Relaxed structures from a DFT study of these cases:
- solid W(C6H6)(CO)3; molecular crystal, 2 formula units per primitive cell
- gaseous W(C6H6)(CO)3; 2 formula units per primitive cell

They can include metastable forms, forms that only their symmetry keeps from distorting, and reference structures, such as a clean host or a free molecule. Many lattices were held, and may come from another functional.

The crystal (W(C6H6)(CO)3), relaxed in rev-vdW-DF2 with the lattice free:
{"group": "P2_1/m", "cell": {"a": 6.01, "b": 10.982, "c": 6.707, "beta": 100.42}, "sites": [["C", "2e", 0.0649, 0.75, 0.7701], ["C", "4f", 0.0975, 0.1205, 0.7438], ["C", "4f", 0.1038, 0.6849, 0.3292], ["C", "4f", 0.3012, 0.1858, 0.8182], ["C", "4f", 0.334, 0.1293, 0.3462], ["H", "4f", 0.0989, 0.021, 0.7416], ["H", "4f", 0.2598, 0.6358, 0.387], ["H", "4f", 0.4567, 0.1362, 0.8747], ["O", "2e", 0.2142, 0.75, 0.9104], ["O", "4f", 0.4361, 0.0567, 0.2693], ["W", "2e", 0.167, 0.25, 0.476]]}

A free molecule (9 C, 6 H, 3 O and 1 W atoms), relaxed in rev-vdW-DF2:
19
pbc="F F F"
H 1.313 2.029 -1.345
H -1.159 2.319 -0.962
H 2.291 -0.27 -1.525
H -2.641 0.309 -0.762
H 0.802 -2.292 -1.324
H -1.657 -2.003 -0.943
O 0.681 2.486 2.513
O 2.397 -1.547 2.197
O -1.917 -1.04 2.864
C 0.468 1.54 1.857
C 1.533 -0.964 1.661
C -1.145 -0.65 2.075
C 0.667 1.154 -1.28
C -0.739 1.319 -1.062
C 1.219 -0.143 -1.381
C -1.574 0.185 -0.949
C 0.372 -1.292 -1.267
C -1.015 -1.13 -1.052
W 0.105 -0.009 0.687

A free molecule (9 C, 6 H, 3 O and 1 W atoms), relaxed in rev-vdW-DF2:
19
pbc="F F F"
H -0.842 -2.423 -1.077
H 1.565 -1.78 -1.392
H -2.569 -0.628 -0.752
H 2.228 0.638 -1.54
H -1.926 1.796 -0.896
H 0.486 2.419 -1.213
O 1.056 2.435 2.433
O 2.147 -1.812 2.252
O -2.034 -0.647 2.899
C 0.701 1.51 1.808
C 1.378 -1.126 1.695
C -1.217 -0.402 2.097
C -0.558 -1.374 -1.13
C 0.804 -1.004 -1.305
C -1.531 -0.353 -0.943
C 1.184 0.364 -1.393
C -1.173 1.021 -1.028
C 0.195 1.368 -1.203
W 0.106 -0.002 0.687
